Relaxed structures from a DFT study of the aqueous cleavage of the Si-F bond of SiH(SiH3)2-F (a cluster model of silicon after a halogen's etch) by acid hydrolysis with H3O⁺; 3 further explicit waters

They can include metastable forms and fragments. Learned potentials proposed many of the starting structures.

The reactants' complex (1 F, 16 H, 4 O and 3 Si atoms, charge +1, singlet), relaxed in B3LYP-D4 in a continuum of water:
24
pbc="F F F"
Si 1.393 -0.662 2.273
Si 2.044 -0.173 0.066
Si 1.41 -1.806 -1.505
F 1.362 1.274 -0.374
O -2.182 0.931 -0.296
O -0.744 1.063 -2.427
O -2.366 -1.524 0.469
O -0.754 2.29 1.361
H 1.762 0.449 3.187
H 2.109 -1.898 2.685
H -0.07 -0.899 2.348
H 3.51 0.064 -0.001
H 2.162 -3.047 -1.181
H 1.748 -1.369 -2.884
H -0.045 -2.084 -1.418
H 0.091 1.466 -2.133
H -1.646 0.971 -1.167
H -1.655 1.472 0.394
H -1.092 1.662 -3.107
H -1.807 -2.091 -0.087
H -2.23 -0.044 0.014
H -2.012 -1.634 1.367
H 0.091 2.4 0.893
H -1.079 3.191 1.522

The products' complex (1 F, 16 H, 4 O and 3 Si atoms, charge +1, singlet), relaxed in B3LYP-D4 in a continuum of water:
24
pbc="F F F"
Si 0.252 2.401 0.287
Si -1.593 0.942 0.173
Si -2.369 0.356 2.315
F 2.375 -0.288 -2.262
O -1.157 -0.451 -0.68
O 0.059 -0.285 -2.918
O 0.444 -2.115 0.736
O 2.65 -0.902 0.01
H 0.747 2.731 -1.077
H -0.129 3.661 0.979
H 1.359 1.756 1.044
H -2.678 1.56 -0.631
H -2.728 1.59 3.063
H -3.562 -0.528 2.233
H -1.296 -0.359 3.056
H -0.134 -1.063 -3.471
H -0.62 -1.119 -0.178
H -0.482 -0.371 -2.045
H 1.095 -0.298 -2.654
H 0.261 -2.084 1.691
H 1.814 -1.377 0.325
H 0.425 -3.057 0.498
H 2.747 -0.102 0.557
H 2.52 -0.598 -1.051

An intermediate (1 F, 16 H, 4 O and 3 Si atoms, charge +1, singlet), relaxed in B3LYP-D4 in a continuum of water:
24
pbc="F F F"
Si 0.214 2.139 -0.288
Si 1.525 0.234 0.113
Si 0.434 -1.771 0.66
F 2.04 -0.131 -1.5
O 1.013 0.814 2.323
O -1.723 -0.491 -2.004
O 0.322 -0.591 -3.388
O -1.525 0.614 3.231
H -0.031 2.312 -1.744
H -1.096 2.014 0.4
H 0.895 3.361 0.219
H 2.87 0.442 0.687
H 0.379 -2.686 -0.511
H 1.148 -2.465 1.765
H -0.956 -1.497 1.108
H -2.37 0.147 -2.349
H 0.096 0.718 2.695
H 1.612 0.423 2.978
H -2.194 -1.34 -1.951
H 1.066 -0.451 -2.736
H 0.436 -1.473 -3.788
H -0.596 -0.576 -2.825
H -1.599 0.354 4.163
H -1.96 -0.103 2.742
